Relaxed structures: P42/mnm SnO2(101) on Pnnm FeSe2(001)

1 cell of SnO2(101) on 1 of FeSe2(001), with [010] along [100]; the film is strained by +0.4% and +0.2% in the plane and −0.2% along its normal. The learned potential PET-MAD placed the film on the substrate, for up to three pairs of terminations. DFT then relaxed up to 6 Å on each side of the interface, with the rest of the substrate held and the rest of the film rigid, and the same atoms of each slab alone.

The interface (13 Fe, 28 O, 26 Se and 14 Sn atoms), relaxed in r2SCAN+rVV10:
81
Lattice="4.7704 0 0 0 5.745 0 0 0 53.76" pbc="T T F"
Se 0.958 2.055 6.643
Se 3.812 3.684 6.636
Fe 0 5.743 6.931
Fe 2.387 2.871 8.425
Se 3.379 0.778 8.492
Se 1.393 4.964 8.489
Se 1.018 2.126 10.222
Se 3.751 3.62 10.222
Fe 0.003 5.744 10.238
Se 3.403 0.75 12.015
Fe 2.385 2.873 12.015
Se 1.367 4.995 12.015
Fe 0 0 13.801
Se 1.018 2.122 13.801
Se 3.752 3.623 13.801
Se 3.403 0.75 15.586
Fe 2.385 2.873 15.586
Se 1.367 4.995 15.586
Fe 0 0 17.372
Se 1.018 2.122 17.372
Se 3.752 3.623 17.372
Se 3.403 0.75 19.158
Fe 2.385 2.873 19.158
Se 1.367 4.995 19.158
Fe 0 0 20.944
Se 1.018 2.122 20.944
Se 3.752 3.623 20.944
Se 3.403 0.75 22.73
Fe 2.385 2.873 22.73
Se 1.367 4.995 22.73
Se 1.015 2.12 24.514
Se 3.743 3.628 24.523
Fe 4.767 5.743 24.499
Se 3.389 0.735 26.279
Fe 2.37 2.867 26.33
Se 1.353 4.996 26.288
Se 0.915 2.044 27.902
Fe 4.709 0.03 28.014
Se 3.766 3.708 28.11
O 1.153 5.181 29.506
O 1.621 2.342 29.556
Sn 2.888 0.61 30.176
Sn 0.369 3.668 30.579
O 4.152 1.969 31.233
O 3.634 4.755 31.276
O 1.802 0.542 32.13
O 1.336 3.417 32.301
Sn 0.373 1.747 33.039
Sn 2.731 4.699 33.088
O 4.203 0.129 33.882
O 3.706 3.014 33.881
O 1.323 1.63 34.886
O 1.8 4.502 34.885
Sn 2.755 2.867 35.709
Sn 0.369 5.739 35.709
O 3.708 1.229 36.531
O 4.185 4.102 36.533
O 1.8 2.706 37.538
O 1.323 5.579 37.538
Sn 2.755 1.071 38.361
Sn 0.369 3.943 38.362
O 4.185 2.306 39.185
O 3.708 5.178 39.184
O 1.8 0.91 40.19
O 1.323 3.783 40.191
Sn 0.369 2.146 41.014
Sn 2.755 5.02 41.014
O 4.185 0.51 41.837
O 3.708 3.382 41.836
O 1.312 2.008 42.844
O 1.811 4.879 42.843
Sn 0.401 0.36 43.669
Sn 2.724 3.233 43.668
O 3.69 1.571 44.395
O 4.204 4.444 44.397
O 1.289 0.2 45.571
O 1.835 3.07 45.57
Sn 2.941 1.36 46.269
Sn 0.186 4.232 46.271
O 4.251 2.608 47.142
O 3.642 5.478 47.139

The strained slab of P42/mnm SnO2(101) alone (28 O and 14 Sn atoms), relaxed in r2SCAN+rVV10:
42
Lattice="4.7704 0 0 0 5.745 0 0 0 30.72" pbc="T T F"
O 1.853 2.38 6.588
O 1.26 5.253 6.588
Sn 2.566 0.76 7.456
Sn 0.548 3.632 7.456
O 4.215 1.923 8.153
O 3.669 4.796 8.153
O 1.813 0.557 9.322
O 1.301 3.429 9.322
Sn 0.333 1.766 10.057
Sn 2.78 4.638 10.057
O 4.193 0.114 10.876
O 3.691 2.987 10.876
O 1.318 1.619 11.885
O 1.795 4.491 11.885
Sn 2.75 2.856 12.708
Sn 0.365 5.727 12.709
O 3.703 1.218 13.531
O 4.18 4.09 13.532
O 1.795 2.695 14.537
O 1.318 5.567 14.538
Sn 2.75 1.059 15.361
Sn 0.365 3.931 15.361
O 4.18 2.294 16.184
O 3.703 5.166 16.183
O 1.795 0.898 17.189
O 1.318 3.771 17.19
Sn 0.365 2.135 18.014
Sn 2.75 5.008 18.013
O 4.18 0.498 18.837
O 3.703 3.37 18.836
O 1.307 1.996 19.843
O 1.806 4.868 19.842
Sn 0.397 0.349 20.668
Sn 2.719 3.222 20.668
O 3.686 1.56 21.394
O 4.199 4.433 21.396
O 1.284 0.189 22.57
O 1.83 3.059 22.569
Sn 2.936 1.348 23.269
Sn 0.182 4.221 23.27
O 4.246 2.596 24.142
O 3.638 5.467 24.139
